Relaxed crystal structures

CaTa2O6 (Pm-3), relaxed in r2SCANh:
{"group": "Pm-3", "cell": {"a": 7.766}, "sites": [["Ca", "1a", 0, 0, 0], ["Ca", "3c", 0, 0.5, 0.5], ["Ta", "8i", 0.2508, 0.2508, 0.2508], ["O", "12j", 0, 0.2233, 0.2743], ["O", "12k", 0.5, 0.289, 0.2176]]}

Ca7PtTa16O48 (I4/mmm), relaxed in r2SCANh:
{"group": "I4/mmm", "cell": {"a": 10.954, "c": 15.389}, "sites": [["Ca", "2a", 0, 0, 0], ["Ca", "4c", 0, 0.5, 0], ["Ca", "8f", 0.25, 0.25, 0.25], ["Pt", "2b", 0, 0, 0.5], ["Ta", "16n", 0, 0.2468, 0.3747], ["Ta", "16n", 0, 0.2527, 0.124], ["O", "8i", 0.2085, 0, 0], ["O", "8j", 0.3132, 0.5, 0], ["O", "16m", 0.1318, 0.1318, 0.1433], ["O", "16m", 0.1366, 0.1366, 0.3498], ["O", "16n", 0, 0.2852, 0.2499], ["O", "32o", 0.1205, 0.3761, 0.3987]]}

Ca8AuTa15O48 (P1), relaxed in r2SCANh:
{"group": "P1", "cell": {"a": 10.781, "b": 10.92, "c": 10.924, "alpha": 90.04, "beta": 119.58, "gamma": 119.6}, "sites": [["Ca", "1a", 0, 0.008, 0.008], ["Ca", "1a", 0.0039, 0.5073, 0.5083], ["Ca", "1a", -0.0538, 0.4482, -0.0469], ["Ca", "1a", -0.0498, -0.0462, 0.4538], ["Ca", "1a", 0.4523, -0.0464, 0.4563], ["Ca", "1a", 0.4496, 0.4529, -0.0464], ["Ca", "1a", 0.5041, 0.0072, 1.0037], ["Ca", "1a", 0.504, 0.5068, 0.5087], ["Au", "1a", 0.7315, 0.1039, 0.8543], ["Ta", "1a", 0.224, 0.8498, 0.1016], ["Ta", "1a", 0.2238, 0.1004, 0.8516], ["Ta", "1a", 0.7242, 0.8494, 0.1011], ["Ta", "1a", 0.7347, 0.61, 0.8602], ["Ta", "1a", 0.2362, 0.3604, 0.1116], ["Ta", "1a", 0.2339, 0.1097, 0.3602], ["Ta", "1a", 0.7337, 0.8594, 0.6106], ["Ta", "1a", 0.2388, 0.8615, 0.6131], ["Ta", "1a", 0.7327, 0.1098, 0.3581], ["Ta", "1a", 0.7332, 0.3577, 0.1094], ["Ta", "1a", 0.2333, 0.6103, 0.8603], ["Ta", "1a", 0.2243, 0.3498, 0.6018], ["Ta", "1a", 0.7281, 0.602, 0.3531], ["Ta", "1a", 0.7243, 0.3482, 0.6021], ["Ta", "1a", 0.225, 0.6009, 0.3505], ["O", "1a", -0.0179, 0.2308, 0.0168], ["O", "1a", -0.0163, 0.6815, 0.9791], ["O", "1a", -0.0174, 0.9782, 0.6839], ["O", "1a", -0.0158, 0.0073, 0.2323], ["O", "1a", -0.0168, 0.4784, 0.1849], ["O", "1a", -0.017, 0.5072, 0.7303], ["O", "1a", -0.0166, 0.7279, 0.5086], ["O", "1a", -0.0168, 0.1835, 0.4779], ["O", "1a", 0.6947, 0.2299, 0.9425], ["O", "1a", 0.2817, 0.7772, -0.018], ["O", "1a", 0.2782, -0.0202, 0.7767], ["O", "1a", 0.7043, 0.9502, 0.2297], ["O", "1a", 0.7049, 0.4508, 0.7301], ["O", "1a", 0.2812, 0.4813, 0.2776], ["O", "1a", 0.2819, 0.2761, 0.483], ["O", "1a", 0.705, 0.7295, 0.452], ["O", "1a", 0.7783, 0.2383, 0.74], ["O", "1a", 0.2717, 0.7386, 0.2395], ["O", "1a", 0.2695, 0.2378, 0.7392], ["O", "1a", 0.769, 0.7364, 0.2375], ["O", "1a", 0.6986, 0.4875, -0.0118], ["O", "1a", 0.1993, 0.4884, 0.99], ["O", "1a", 0.2001, 0.9882, 0.4904], ["O", "1a", 0.6986, -0.0132, 0.4867], ["O", "1a", 0.4852, 0.9782, 0.687], ["O", "1a", 0.4832, 0.009, 0.2288], ["O", "1a", 0.4815, 0.229, 0.0095], ["O", "1a", 0.4832, 0.6837, 0.9785], ["O", "1a", 0.4841, 0.5087, 0.7301], ["O", "1a", 0.4819, 0.4772, 0.1853], ["O", "1a", 0.4838, 0.1827, 0.4798], ["O", "1a", 0.4837, 0.7285, 0.509], ["O", "1a", 0.78, -0.0182, 0.7758], ["O", "1a", 0.206, -0.0491, 0.2323], ["O", "1a", 0.2021, 0.2299, -0.0485], ["O", "1a", 0.7829, 0.7755, -0.0162], ["O", "1a", 0.2088, 0.7332, 0.4537], ["O", "1a", 0.781, 0.2758, 0.481], ["O", "1a", 0.779, 0.4791, 0.2746], ["O", "1a", 0.2057, 0.4512, 0.7317], ["O", "1a", 0.6866, -0.0266, -0.0258], ["O", "1a", 0.179, 0.971, 0.9722], ["O", "1a", 0.7561, 0.7236, 0.7239], ["O", "1a", 0.2534, 0.2214, 0.2227], ["O", "1a", 0.2531, 0.721, 0.7227], ["O", "1a", 0.7539, 0.2203, 0.22], ["O", "1a", 0.1826, 0.4722, 0.4729], ["O", "1a", 0.683, 0.4698, 0.4726]]}

Ca7Ta16TeO48 (I4/mmm), relaxed in r2SCANh:
{"group": "I4/mmm", "cell": {"a": 10.988, "c": 15.476}, "sites": [["Ca", "2a", 0, 0, 0], ["Ca", "4c", 0, 0.5, 0], ["Ca", "8f", 0.25, 0.25, 0.25], ["Te", "2b", 0, 0, 0.5], ["Ta", "16n", 0, 0.249, 0.373], ["Ta", "16n", 0, 0.2521, 0.1237], ["O", "8i", 0.209, 0, 0], ["O", "8j", 0.2982, 0.5, 0], ["O", "16m", 0.1316, 0.1316, 0.143], ["O", "16m", 0.1378, 0.1378, 0.3513], ["O", "16n", 0, 0.2841, 0.2495], ["O", "32o", 0.1207, 0.3775, 0.3967]]}

Ca7Ta16TeO48 (I-42m), relaxed in r2SCANh:
{"group": "I-42m", "cell": {"a": 10.954, "c": 15.518}, "sites": [["Ca", "2a", 0, 0, 0], ["Ca", "4c", 0, 0.5, 0], ["Ca", "8i", 0.2563, 0.2563, 0.2632], ["Te", "2b", 0, 0, 0.5], ["Ta", "16j", -0.0008, 0.2485, 0.3724], ["Ta", "16j", 0.004, 0.2513, 0.124], ["O", "8f", 0.2121, 0, 0], ["O", "8g", 0.2032, 0, 0.5], ["O", "8i", 0.1474, 0.1474, 0.1466], ["O", "8i", 0.1133, 0.1133, 0.862], ["O", "8i", 0.1289, 0.1289, 0.3484], ["O", "8i", 0.1453, 0.1453, 0.6463], ["O", "16j", -0.0077, 0.2821, 0.2492], ["O", "16j", 0.1335, 0.3666, 0.3888], ["O", "16j", 0.8897, 0.3869, 0.3998]]}

Ca7Ta16TeO48 (Cm), relaxed in r2SCAN:
{"group": "Cm", "cell": {"a": 15.497, "b": 15.563, "c": 10.897, "beta": 134.43}, "sites": [["Ca", "2a", 0, 0, 0], ["Ca", "2a", 0.0289, 0, 0.5232], ["Ca", "2a", 0.5138, 0, 0.0231], ["Ca", "4b", 0.2221, 0.2474, 0.9619], ["Ca", "4b", 0.2217, 0.249, 0.469], ["Ta", "4b", 0.237, 0.1253, 0.2297], ["Ta", "4b", 0.2457, 0.378, 0.7445], ["Ta", "4b", 0.2495, 0.3745, 0.2489], ["Ta", "4b", 0.2511, 0.126, 0.7455], ["Ta", "4b", 0.4873, 0.3745, 0.73], ["Ta", "4b", 0.488, 0.3737, 0.237], ["Ta", "4b", 0.4893, 0.1244, 0.2377], ["Ta", "4b", 0.4975, 0.1248, 0.7502], ["Te", "2a", 0.4865, 0, 0.4889], ["O", "2a", 0.2173, 0, 0.1883], ["O", "2a", 0.2507, 0, 0.7219], ["O", "2a", 0.4939, 0, 0.7847], ["O", "2a", 0.4998, 0, 0.2259], ["O", "2a", 0.7309, 0, 0.2036], ["O", "2a", 0.774, 0, 0.7432], ["O", "2a", 0.9825, 0, 0.2601], ["O", "2a", 0.9937, 0, 0.7757], ["O", "4b", 0.001, 0.2504, 0.7156], ["O", "4b", 0.0077, 0.2511, 0.2359], ["O", "4b", 0.1031, 0.3589, 0.9921], ["O", "4b", 0.1031, 0.3734, 0.4903], ["O", "4b", 0.1047, 0.1315, 0.489], ["O", "4b", 0.1046, 0.1434, 0.9864], ["O", "4b", 0.1359, 0.1163, 0.2713], ["O", "4b", 0.1391, 0.1138, 0.7716], ["O", "4b", 0.1432, 0.3773, 0.28], ["O", "4b", 0.1481, 0.3778, 0.7934], ["O", "4b", 0.2489, 0.2511, 0.7663], ["O", "4b", 0.2633, 0.2472, 0.2963], ["O", "4b", 0.3434, 0.3526, 0.1873], ["O", "4b", 0.3443, 0.1419, 0.1856], ["O", "4b", 0.3469, 0.1443, 0.6846], ["O", "4b", 0.3465, 0.3554, 0.6876], ["O", "4b", 0.3972, 0.1174, 0.9876], ["O", "4b", 0.3967, 0.3862, 0.992], ["O", "4b", 0.3977, 0.0953, 0.4888], ["O", "4b", 0.3981, 0.3982, 0.4889]]}

Ca7Ta16PoO48 (Fmm2), relaxed in r2SCANh:
{"group": "Fmm2", "cell": {"a": 15.479, "b": 15.545, "c": 15.551}, "sites": [["Ca", "4a", 0, 0, 0], ["Ca", "8b", 0.25, 0.25, 0.0238], ["Ca", "8c", 0, 0.2446, 0.7829], ["Ca", "8d", 0.244, 0, 0.2569], ["Ta", "16e", 0.1224, 0.1262, 0.1422], ["Ta", "16e", 0.1241, 0.1249, 0.6462], ["Ta", "16e", 0.1256, 0.1243, 0.3907], ["Ta", "16e", 0.1287, 0.125, 0.8945], ["Po", "4a", 0, 0, 0.5203], ["O", "8c", 0, 0.1131, 0.8826], ["O", "8c", 0, 0.1276, 0.3698], ["O", "8c", 0, 0.1443, 0.6684], ["O", "8c", 0, 0.1465, 0.1697], ["O", "8d", 0.1174, 0, 0.1605], ["O", "8d", 0.131, 0, 0.67], ["O", "8d", 0.1465, 0, 0.3764], ["O", "8d", 0.1456, 0, 0.8776], ["O", "16e", 0.1039, 0.1048, 0.5205], ["O", "16e", 0.1049, 0.106, 0.0207], ["O", "16e", 0.1149, 0.2498, 0.9073], ["O", "16e", 0.1364, 0.249, 0.6227], ["O", "16e", 0.139, 0.1422, 0.7713], ["O", "16e", 0.1457, 0.136, 0.2699], ["O", "16e", 0.2495, 0.1196, 0.1309], ["O", "16e", 0.249, 0.1403, 0.4212]]}

Ca7Ta16TeO48 (Cm), relaxed in r2SCANh:
{"group": "Cm", "cell": {"a": 15.469, "b": 15.533, "c": 10.879, "beta": 134.45}, "sites": [["Ca", "2a", 0, 0, 0], ["Ca", "2a", 0.0289, 0, 0.5231], ["Ca", "2a", 0.514, 0, 0.0235], ["Ca", "4b", 0.2224, 0.2491, 0.47], ["Ca", "4b", 0.2231, 0.2474, 0.9629], ["Ta", "4b", 0.2374, 0.1253, 0.23], ["Ta", "4b", 0.2459, 0.3779, 0.7447], ["Ta", "4b", 0.2499, 0.3745, 0.2494], ["Ta", "4b", 0.2515, 0.126, 0.7459], ["Ta", "4b", 0.4878, 0.3746, 0.7306], ["Ta", "4b", 0.4885, 0.3736, 0.2374], ["Ta", "4b", 0.4899, 0.1244, 0.2383], ["Ta", "4b", 0.4981, 0.1249, 0.751], ["Te", "2a", 0.4862, 0, 0.4896], ["O", "2a", 0.2174, 0, 0.189], ["O", "2a", 0.2511, 0, 0.7228], ["O", "2a", 0.4946, 0, 0.7852], ["O", "2a", 0.5002, 0, 0.2267], ["O", "2a", 0.7314, 0, 0.2045], ["O", "2a", 0.7739, 0, 0.7439], ["O", "2a", 0.9832, 0, 0.2602], ["O", "2a", 0.9944, 0, 0.7761], ["O", "4b", 0.0012, 0.2504, 0.7163], ["O", "4b", 0.008, 0.2511, 0.2365], ["O", "4b", 0.1038, 0.3591, 0.9926], ["O", "4b", 0.1039, 0.3732, 0.4907], ["O", "4b", 0.1053, 0.1313, 0.4894], ["O", "4b", 0.1053, 0.1432, 0.987], ["O", "4b", 0.1363, 0.1167, 0.2715], ["O", "4b", 0.1394, 0.1141, 0.7717], ["O", "4b", 0.1434, 0.3772, 0.2799], ["O", "4b", 0.1482, 0.3774, 0.7932], ["O", "4b", 0.2494, 0.2511, 0.7663], ["O", "4b", 0.2636, 0.2473, 0.2963], ["O", "4b", 0.3442, 0.3529, 0.1883], ["O", "4b", 0.3451, 0.1417, 0.1869], ["O", "4b", 0.3473, 0.3557, 0.6888], ["O", "4b", 0.3476, 0.144, 0.6856], ["O", "4b", 0.3973, 0.1174, 0.9881], ["O", "4b", 0.3969, 0.386, 0.9924], ["O", "4b", 0.3978, 0.095, 0.4894], ["O", "4b", 0.3984, 0.3981, 0.4894]]}

Ca7Ta16PoO48 (Fmm2), relaxed in HSEsol:
{"group": "Fmm2", "cell": {"a": 15.382, "b": 15.503, "c": 15.468}, "sites": [["Ca", "4a", 0, 0, 0], ["Ca", "8b", 0.25, 0.25, 0.0278], ["Ca", "8c", 0, 0.244, 0.785], ["Ca", "8d", 0.2443, 0, 0.2592], ["Ta", "16e", 0.1225, 0.1261, 0.1437], ["Ta", "16e", 0.1241, 0.1248, 0.6474], ["Ta", "16e", 0.1256, 0.1241, 0.3921], ["Ta", "16e", 0.1289, 0.125, 0.8961], ["Po", "4a", 0, 0, 0.521], ["O", "8c", 0, 0.1129, 0.8828], ["O", "8c", 0, 0.1269, 0.3698], ["O", "8c", 0, 0.1435, 0.6705], ["O", "8c", 0, 0.1459, 0.1722], ["O", "8d", 0.119, 0, 0.1599], ["O", "8d", 0.133, 0, 0.6686], ["O", "8d", 0.1474, 0, 0.3788], ["O", "8d", 0.1461, 0, 0.8799], ["O", "16e", 0.103, 0.1054, 0.521], ["O", "16e", 0.1039, 0.1066, 0.0214], ["O", "16e", 0.1136, 0.2498, 0.905], ["O", "16e", 0.1348, 0.2491, 0.6245], ["O", "16e", 0.1406, 0.1397, 0.772], ["O", "16e", 0.1475, 0.1334, 0.2706], ["O", "16e", 0.2495, 0.1222, 0.1296], ["O", "16e", 0.2488, 0.1419, 0.4233]]}

Ca7Ta16PoO48 (Cm), relaxed in r2SCANh:
{"group": "Cm", "cell": {"a": 15.449, "b": 15.599, "c": 10.898, "beta": 134.59}, "sites": [["Ca", "2a", 0, 0, 0], ["Ca", "2a", 0.0232, 0, 0.513], ["Ca", "2a", 0.5021, 0, 0.9999], ["Ca", "4b", 0.2192, 0.2474, 0.9565], ["Ca", "4b", 0.2296, 0.248, 0.4651], ["Ta", "4b", 0.2389, 0.125, 0.2258], ["Ta", "4b", 0.2458, 0.3751, 0.238], ["Ta", "4b", 0.2472, 0.3772, 0.7411], ["Ta", "4b", 0.2482, 0.1263, 0.7376], ["Ta", "4b", 0.486, 0.3755, 0.7247], ["Ta", "4b", 0.4893, 0.3733, 0.2331], ["Ta", "4b", 0.4895, 0.1246, 0.2295], ["Ta", "4b", 0.4943, 0.1246, 0.738], ["Po", "2a", 0.4941, 0, 0.4825], ["O", "2a", 0.2161, 0, 0.1843], ["O", "2a", 0.2612, 0, 0.7364], ["O", "2a", 0.4913, 0, 0.7713], ["O", "2a", 0.4938, 0, 0.2071], ["O", "2a", 0.7265, 0, 0.1956], ["O", "2a", 0.7794, 0, 0.7533], ["O", "2a", 0.9801, 0, 0.2395], ["O", "2a", 0.9899, 0, 0.7677], ["O", "4b", 0.0158, 0.2511, 0.252], ["O", "4b", 0.099, 0.3856, 0.4848], ["O", "4b", 0.1002, 0.3609, 0.9835], ["O", "4b", 0.1022, 0.1224, 0.4843], ["O", "4b", 0.1026, 0.1416, 0.979], ["O", "4b", 0.1364, 0.1187, 0.2667], ["O", "4b", 0.1368, 0.114, 0.7655], ["O", "4b", 0.1433, 0.3755, 0.2772], ["O", "4b", 0.1472, 0.3757, 0.7877], ["O", "4b", 0.2391, 0.2509, 0.7445], ["O", "4b", 0.2587, 0.2483, 0.279], ["O", "4b", 0.3423, 0.3565, 0.6785], ["O", "4b", 0.3433, 0.3547, 0.1816], ["O", "4b", 0.3437, 0.1419, 0.1785], ["O", "4b", 0.3453, 0.1423, 0.6803], ["O", "4b", 0.3935, 0.1024, 0.4815], ["O", "4b", 0.3948, 0.3975, 0.4814], ["O", "4b", 0.3962, 0.125, 0.9827], ["O", "4b", 0.3971, 0.3788, 0.9865], ["O", "4b", 0.4961, 0.2503, 0.7086]]}

BaCa7Ta16O48 (Cm), no spin, relaxed in r2SCANh:
{"group": "Cm", "cell": {"a": 15.531, "b": 15.55, "c": 10.889, "beta": 134.41}, "sites": [["Ca", "2a", 0, 0, 0], ["Ca", "2a", 0.0061, 0, 0.5069], ["Ca", "2a", 0.503, 0, 1.0077], ["Ca", "4b", 0.2033, 0.248, 0.953], ["Ca", "4b", 0.2046, 0.2485, 0.4529], ["Ta", "4b", 0.2273, 0.1263, 0.2255], ["Ta", "4b", 0.2332, 0.376, 0.2292], ["Ta", "4b", 0.2322, 0.375, 0.7301], ["Ta", "4b", 0.2321, 0.1249, 0.73], ["Ta", "4b", 0.4722, 0.375, 0.7191], ["Ta", "4b", 0.4725, 0.3751, 0.2207], ["Ta", "4b", 0.4759, 0.1274, 0.2195], ["Ta", "4b", 0.4737, 0.1271, 0.7252], ["Ba", "2a", 0.4843, 0, 0.48], ["O", "2a", 0.2265, 0, 0.1995], ["O", "2a", 0.2216, 0, 0.688], ["O", "2a", 0.4691, 0, 0.7482], ["O", "2a", 0.4771, 0, 0.2356], ["O", "2a", 0.7204, 0, 0.1849], ["O", "2a", 0.7268, 0, 0.6941], ["O", "2a", 0.9677, 0, 0.2539], ["O", "2a", 0.9691, 0, 0.7537], ["O", "4b", -0.0134, 0.2491, 0.2003], ["O", "4b", 0.0937, 0.3601, 0.4689], ["O", "4b", 0.0894, 0.3628, 0.9717], ["O", "4b", 0.09, 0.1384, 0.469], ["O", "4b", 0.0906, 0.1364, 0.97], ["O", "4b", 0.1104, 0.1097, 0.239], ["O", "4b", 0.1151, 0.1104, 0.7449], ["O", "4b", 0.1181, 0.387, 0.2459], ["O", "4b", 0.1144, 0.3847, 0.7447], ["O", "4b", 0.2342, 0.2498, 0.7689], ["O", "4b", 0.2298, 0.2509, 0.2588], ["O", "4b", 0.331, 0.3523, 0.6763], ["O", "4b", 0.3287, 0.3517, 0.1723], ["O", "4b", 0.3352, 0.1418, 0.1839], ["O", "4b", 0.3314, 0.1488, 0.6808], ["O", "4b", 0.3633, 0.1171, 0.4714], ["O", "4b", 0.3764, 0.396, 0.4707], ["O", "4b", 0.3755, 0.107, 0.9691], ["O", "4b", 0.374, 0.3957, 0.9703], ["O", "4b", 0.4899, 0.2516, 0.71]]}

Ca7Ta16PoO48 (I-42m), relaxed in r2SCANh:
{"group": "I-42m", "cell": {"a": 10.964, "c": 15.549}, "sites": [["Ca", "2a", 0, 0, 0], ["Ca", "4c", 0, 0.5, 0], ["Ca", "8i", 0.2565, 0.2565, 0.2639], ["Po", "2b", 0, 0, 0.5], ["Ta", "16j", -0.001, 0.2493, 0.3722], ["Ta", "16j", 0.0042, 0.251, 0.124], ["O", "8f", 0.2125, 0, 0], ["O", "8g", 0.2089, 0, 0.5], ["O", "8i", 0.1484, 0.1484, 0.1467], ["O", "8i", 0.1124, 0.1124, 0.8628], ["O", "8i", 0.1288, 0.1288, 0.3495], ["O", "8i", 0.146, 0.146, 0.6455], ["O", "16j", -0.008, 0.2807, 0.2492], ["O", "16j", 0.1344, 0.3666, 0.3873], ["O", "16j", 0.8905, 0.3883, 0.3992]]}

Ca7Ta16PoO48 (Pm), relaxed in r2SCANh:
{"group": "Pm", "cell": {"a": 10.811, "b": 7.514, "c": 12.329, "beta": 115.5}, "sites": [["Ca", "1a", 0, 0, 0], ["Ca", "1a", 0.0435, 0, 0.504], ["Ca", "1a", 0.5003, 0, 0.9982], ["Ca", "1a", 0.5437, 0, 0.5043], ["Ca", "1b", 0.4602, 0.5, 0.4225], ["Ca", "1b", 0.4993, 0.5, 0.9196], ["Ca", "1b", 0.9615, 0.5, 0.421], ["Ta", "2c", 0.1635, 0.2444, 0.3207], ["Ta", "2c", 0.2014, 0.2456, 0.8259], ["Ta", "2c", 0.316, 0.2504, 0.1086], ["Ta", "2c", 0.3369, 0.2552, 0.6025], ["Ta", "2c", 0.6671, 0.246, 0.3281], ["Ta", "2c", 0.6916, 0.244, 0.8158], ["Ta", "2c", 0.7989, 0.2516, 0.1075], ["Ta", "2c", 0.8445, 0.2558, 0.6065], ["Po", "1b", 0.0114, 0.5, 0.997], ["O", "1a", 0.111, 0, 0.3384], ["O", "1a", 0.2715, 0, 0.8411], ["O", "1a", 0.2935, 0, 0.6036], ["O", "1a", 0.3682, 0, 0.1156], ["O", "1a", 0.6168, 0, 0.3433], ["O", "1a", 0.7617, 0, 0.837], ["O", "1a", 0.8015, 0, 0.6037], ["O", "1a", 0.8496, 0, 0.1045], ["O", "1b", 0.1738, 0.5, 0.823], ["O", "1b", 0.2046, 0.5, 0.3201], ["O", "1b", 0.257, 0.5, 0.0908], ["O", "1b", 0.3887, 0.5, 0.5832], ["O", "1b", 0.6479, 0.5, 0.8171], ["O", "1b", 0.7102, 0.5, 0.3183], ["O", "1b", 0.7375, 0.5, 0.0836], ["O", "1b", 0.8948, 0.5, 0.5855], ["O", "2c", 0.0431, 0.1925, 0.6817], ["O", "2c", 0.1367, 0.2056, 0.9489], ["O", "2c", 0.1478, 0.2889, 0.4848], ["O", "2c", 0.1818, 0.1916, 0.1771], ["O", "2c", 0.3302, 0.3043, 0.7498], ["O", "2c", 0.3522, 0.21, 0.4372], ["O", "2c", 0.3842, 0.2844, 0.9881], ["O", "2c", 0.468, 0.3095, 0.2555], ["O", "2c", 0.5361, 0.1884, 0.6721], ["O", "2c", 0.6269, 0.2112, 0.9409], ["O", "2c", 0.652, 0.2906, 0.4862], ["O", "2c", 0.676, 0.189, 0.1776], ["O", "2c", 0.814, 0.3021, 0.7412], ["O", "2c", 0.8574, 0.2112, 0.44], ["O", "2c", 0.8728, 0.2805, 0.9806], ["O", "2c", 0.9606, 0.305, 0.2475]]}
